Relaxed structures: P42/nmc HfO2(100) on R-3c Cr2O3(01-12)

3 cells of HfO2(100) on 2 of Cr2O3(01-12), with [001] along [2-1-10]; the film is strained by +0.3% and −4.1% in the plane and +0.8% along its normal. The learned potential PET-MAD placed the film on the substrate, for up to three pairs of terminations. DFT then relaxed up to 6 Å on each side of the interface, with the rest of the substrate held and the rest of the film rigid, and the same atoms of each slab alone.

The interface (40 Cr, 33 Hf and 126 O atoms), relaxed in r2SCAN+rVV10:
199
Lattice="4.943 0 0 0 10.7281 0 0 0 50.4" pbc="T T F"
O 1.731 1.158 6.78
O 0.745 3.84 6.779
O 1.731 6.522 6.78
O 0.745 9.204 6.779
Cr 0.157 0.255 7.198
Cr 2.318 2.937 7.199
Cr 0.157 5.619 7.198
Cr 2.318 8.301 7.199
O 3.984 1.758 7.755
O 3.434 4.441 7.755
O 3.984 7.122 7.755
O 3.434 9.805 7.755
Cr 2.506 0.574 8.569
Cr 4.911 3.255 8.568
Cr 2.506 5.938 8.569
Cr 4.911 8.619 8.568
O 1.702 2.498 9.011
O 0.773 5.18 9.011
O 1.702 7.862 9.011
O 0.773 10.544 9.011
O 3.235 0.728 10.35
O 4.181 3.41 10.349
O 3.235 6.092 10.35
O 4.181 8.774 10.349
Cr 2.47 2.636 10.744
Cr 0.002 5.317 10.743
Cr 2.47 8 10.744
Cr 0.002 10.681 10.743
O 0.951 1.416 11.502
O 1.52 4.098 11.502
O 0.951 6.78 11.502
O 1.52 9.462 11.502
Cr 2.471 0.296 12.206
Cr 0 2.978 12.206
Cr 2.471 5.66 12.206
Cr 0 8.342 12.206
O 3.232 2.116 12.617
O 4.183 4.798 12.617
O 3.232 7.48 12.617
O 4.183 10.162 12.617
O 1.711 0.311 14.011
O 0.76 2.993 14.011
O 1.711 5.675 14.011
O 0.76 8.357 14.011
Cr 2.471 2.131 14.423
Cr 0 4.813 14.423
Cr 2.471 7.495 14.423
Cr 0 10.177 14.423
O 3.992 1.011 15.126
O 3.422 3.693 15.126
O 3.992 6.375 15.126
O 3.422 9.057 15.126
Cr 0 2.573 15.83
Cr 2.471 5.255 15.83
Cr 0 7.938 15.83
Cr 2.471 10.62 15.83
O 1.711 1.712 16.241
O 0.76 4.394 16.241
O 1.711 7.076 16.241
O 0.76 9.758 16.241
O 4.183 2.588 17.636
O 3.232 5.27 17.636
O 4.183 7.952 17.636
O 3.232 10.634 17.636
Cr 2.471 1.727 18.047
Cr 0 4.409 18.047
Cr 2.471 7.091 18.047
Cr 0 9.773 18.047
O 1.516 3.288 18.74
O 0.946 5.976 18.736
O 0.956 0.601 18.753
O 1.519 8.65 18.753
Cr 4.938 2.156 19.449
Cr 2.474 4.858 19.399
Cr 4.938 7.543 19.458
Cr 2.477 10.203 19.466
O 4.161 3.978 19.836
O 3.231 1.29 19.872
O 3.224 6.682 19.859
O 4.191 9.351 19.906
O 1.663 4.886 21.146
O 0.749 2.172 21.247
O 0.729 7.526 21.268
O 1.72 10.178 21.275
Cr 4.934 3.986 21.618
Cr 2.442 1.259 21.669
Cr 2.464 6.705 21.673
Cr 0.003 9.33 21.752
O 3.4 2.85 22.289
O 3.969 5.521 22.311
O 3.986 0.208 22.477
O 3.434 8.212 22.504
Cr 2.425 4.378 22.787
Cr 4.888 1.879 23.129
Cr 0.028 7.014 23.113
Cr 2.471 9.824 23.16
O 0.732 3.718 23.438
O 1.702 6.065 23.383
O 1.621 0.928 23.461
O 0.85 8.76 23.516
O 4.517 1.961 25.027
O 4.882 6.679 25.094
O 2.634 9.863 25.082
Hf 1.276 4.929 25.398
Hf 1.329 0.995 25.519
O 2.162 3.028 25.499
Hf 1.264 8.347 25.589
O 2.394 6.57 25.719
O 0.211 10.077 25.78
O 4.785 4.609 26.755
Hf 3.652 2.836 26.917
O 2.562 0.941 27.161
Hf 3.761 6.464 27.164
O 2.379 4.707 27.287
O 0.055 8.114 27.318
O 2.53 8.485 27.291
O 0.097 1.336 27.397
Hf 3.932 10.069 27.366
O 2.963 2.813 28.938
O 0.405 6.376 29.042
O 2.894 6.566 29.041
O 0.365 10.049 28.982
Hf 1.465 1.172 29.066
Hf 1.506 4.667 29.142
Hf 1.462 8.239 29.077
O 2.825 10.095 29.172
O 0.498 2.975 29.254
O 0.064 1.124 30.875
O 2.532 1.123 30.872
Hf 3.963 2.911 30.873
O 0.064 4.7 30.875
O 2.532 4.699 30.872
Hf 3.963 6.487 30.873
O 0.064 8.276 30.875
O 2.532 8.276 30.872
Hf 3.963 10.063 30.873
Hf 1.494 1.12 32.669
O 0.45 2.907 32.67
O 2.925 2.903 32.669
Hf 1.494 4.696 32.669
O 0.45 6.483 32.67
O 2.925 6.479 32.669
Hf 1.494 8.272 32.669
O 0.45 10.059 32.67
O 2.925 10.055 32.669
O 0.064 1.124 34.468
O 2.532 1.123 34.465
Hf 3.963 2.911 34.466
O 0.064 4.7 34.468
O 2.532 4.699 34.465
Hf 3.963 6.487 34.466
O 0.064 8.276 34.468
O 2.532 8.276 34.465
Hf 3.963 10.063 34.466
Hf 1.494 1.12 36.262
O 0.45 2.907 36.263
O 2.925 2.903 36.262
Hf 1.494 4.696 36.262
O 0.45 6.483 36.263
O 2.925 6.479 36.262
Hf 1.494 8.272 36.262
O 0.45 10.059 36.263
O 2.925 10.055 36.262
O 0.064 1.124 38.061
O 2.532 1.123 38.058
Hf 3.963 2.911 38.059
O 0.064 4.7 38.061
O 2.532 4.699 38.058
Hf 3.963 6.487 38.059
O 0.064 8.276 38.061
O 2.532 8.276 38.058
Hf 3.963 10.063 38.059
Hf 1.458 1.123 39.774
O 0.476 2.911 39.788
Hf 1.458 4.699 39.774
O 0.476 6.487 39.788
Hf 1.458 8.275 39.774
O 0.476 10.063 39.788
O 2.95 2.911 39.894
O 2.95 6.487 39.894
O 2.95 10.063 39.894
O 2.414 1.123 41.668
O 4.869 1.123 41.683
O 2.414 4.699 41.668
O 4.869 4.699 41.683
O 2.414 8.274 41.668
O 4.869 8.275 41.683
Hf 3.71 2.91 41.887
Hf 3.71 6.486 41.887
Hf 3.71 10.062 41.887
Hf 1.207 1.124 43.257
Hf 1.207 4.7 43.257
Hf 1.207 8.276 43.257
O 2.472 2.91 43.498
O 2.472 6.486 43.498
O 2.472 10.062 43.498
O 0.087 2.911 43.555
O 0.087 6.487 43.555
O 0.087 10.063 43.555

The strained slab of P42/nmc HfO2(100) alone (33 Hf and 66 O atoms), relaxed in r2SCAN+rVV10:
99
Lattice="4.943 0 0 0 10.7281 0 0 0 32" pbc="T T F"
O 0.085 2.875 6.926
O 0.085 6.451 6.926
O 0.085 10.028 6.926
O 2.471 2.876 6.972
O 2.471 6.452 6.971
O 2.472 10.027 6.972
Hf 1.208 1.087 7.216
Hf 1.208 4.663 7.216
Hf 1.209 8.239 7.216
Hf 3.715 2.875 8.58
Hf 3.715 6.451 8.58
Hf 3.715 10.027 8.58
O 2.422 1.087 8.796
O 4.876 1.087 8.795
O 2.422 4.663 8.796
O 4.876 4.663 8.795
O 2.422 8.239 8.797
O 4.876 8.239 8.794
O 2.951 2.875 10.575
O 2.951 6.451 10.575
O 2.951 10.027 10.575
Hf 1.461 1.087 10.686
O 0.478 2.875 10.678
Hf 1.461 4.663 10.686
O 0.478 6.451 10.678
Hf 1.461 8.239 10.686
O 0.477 10.027 10.678
O 0.067 1.088 12.409
O 2.535 1.088 12.407
Hf 3.967 2.875 12.408
O 0.067 4.664 12.409
O 2.535 4.663 12.407
Hf 3.967 6.451 12.408
O 0.067 8.24 12.409
O 2.535 8.24 12.407
Hf 3.967 10.027 12.408
Hf 1.497 1.084 14.204
O 0.454 2.871 14.205
O 2.928 2.867 14.204
Hf 1.497 4.66 14.204
O 0.454 6.447 14.205
O 2.928 6.443 14.204
Hf 1.497 8.236 14.204
O 0.454 10.023 14.205
O 2.928 10.019 14.204
O 0.067 1.088 16.003
O 2.535 1.088 16
Hf 3.967 2.875 16.001
O 0.067 4.664 16.003
O 2.535 4.663 16
Hf 3.967 6.451 16.001
O 0.067 8.24 16.003
O 2.535 8.24 16
Hf 3.967 10.027 16.001
Hf 1.497 1.084 17.797
O 0.454 2.871 17.798
O 2.928 2.867 17.797
Hf 1.497 4.66 17.797
O 0.454 6.447 17.798
O 2.928 6.443 17.797
Hf 1.497 8.236 17.797
O 0.454 10.023 17.798
O 2.928 10.019 17.797
O 0.067 1.088 19.596
O 2.535 1.088 19.593
Hf 3.967 2.875 19.594
O 0.067 4.664 19.596
O 2.535 4.663 19.593
Hf 3.967 6.451 19.594
O 0.067 8.24 19.596
O 2.535 8.24 19.593
Hf 3.967 10.027 19.594
Hf 1.461 1.087 21.309
O 0.479 2.875 21.323
Hf 1.461 4.663 21.309
O 0.479 6.451 21.323
Hf 1.461 8.239 21.309
O 0.479 10.027 21.323
O 2.954 2.875 21.429
O 2.954 6.451 21.429
O 2.954 10.027 21.429
O 2.417 1.087 23.203
O 4.872 1.087 23.217
O 2.417 4.662 23.203
O 4.872 4.663 23.217
O 2.417 8.239 23.203
O 4.872 8.239 23.217
Hf 3.714 2.874 23.422
Hf 3.714 6.45 23.422
Hf 3.714 10.026 23.422
Hf 1.211 1.088 24.791
Hf 1.211 4.664 24.791
Hf 1.211 8.24 24.791
O 2.475 2.874 25.033
O 2.475 6.45 25.033
O 2.475 10.026 25.033
O 0.091 2.875 25.09
O 0.091 6.451 25.09
O 0.091 10.027 25.09
